Relaxed crystal structures

Lu3PtAl3Ge2 (P-62m), relaxed in r2SCAN+rVV10:
{"group": "P-62m", "cell": {"a": 6.801, "c": 4.152}, "sites": [["Lu", "3f", 0.416, 0, 0], ["Pt", "1a", 0, 0, 0], ["Al", "3g", 0.7652, 0, 0.5], ["Ge", "2d", "1/3", "2/3", 0.5]]}

Li2PdGe (F-43m), relaxed in PBEsol:
{"group": "F-43m", "cell": {"a": 5.987}, "sites": [["Li", "4a", 0, 0, 0], ["Li", "4c", 0.25, 0.25, 0.25], ["Pd", "4b", 0.5, 0.5, 0.5], ["Ge", "4d", 0.75, 0.75, 0.75]]}

HfGe (Pnma), relaxed in r2SCAN+rVV10:
{"group": "Pnma", "cell": {"a": 6.938, "b": 3.9, "c": 5.314}, "sites": [["Hf", "4c", 0.1774, 0.25, 0.1341], ["Ge", "4c", 0.0483, 0.25, 0.6561]]}

Zr3Ti2Ge3 (P63/mcm), relaxed in r2SCAN+rVV10:
{"group": "P6_3/mcm", "cell": {"a": 7.862, "c": 5.376}, "sites": [["Zr", "6g", 0.2517, 0, 0.25], ["Ti", "4d", "1/3", "2/3", 0], ["Ge", "6g", 0.6036, 0, 0.25]]}
